Relaxed crystal structures

InGaO3 (P63/mmc), relaxed in HSE06+D3:
{"group": "P6_3/mmc", "cell": {"a": 3.297, "c": 11.964}, "sites": [["In", "2a", 0, 0, 0], ["Ga", "2c", "1/3", "2/3", 0.25], ["O", "2b", 0, 0, 0.25], ["O", "4f", "1/3", "2/3", 0.0872]]}

LaGaTe2 (P21/m), relaxed in HSE06+D3:
{"group": "P2_1/m", "cell": {"a": 6.179, "b": 4.399, "c": 8.69, "beta": 110.5}, "sites": [["La", "2e", 0.1375, 0.25, 0.292], ["Ga", "2e", 0.2603, 0.25, 0.8132], ["Te", "2e", 0.7036, 0.25, 0.4191], ["Te", "2e", 0.7228, 0.25, 0.9319]]}

LaGaTe2 (R-3m), relaxed in HSE06+D3:
{"group": "R-3m", "cell": {"a": 4.515, "c": 23.05}, "sites": [["Ga", "3a", 0, 0, 0], ["La", "3b", 0, 0, 0.5], ["Te", "6c", 0, 0, 0.2466]]}

SrGa2As2O7 (R32), relaxed in HSE06+D3:
{"group": "R32", "cell": {"a": 5.23, "c": 24.07}, "sites": [["Sr", "3a", 0, 0, 0], ["Ga", "6c", 0, 0, 0.427], ["As", "6c", 0, 0, 0.2307], ["O", "3b", 0, 0, 0.5], ["O", "18f", 0.0223, 0.399, 0.9352]]}
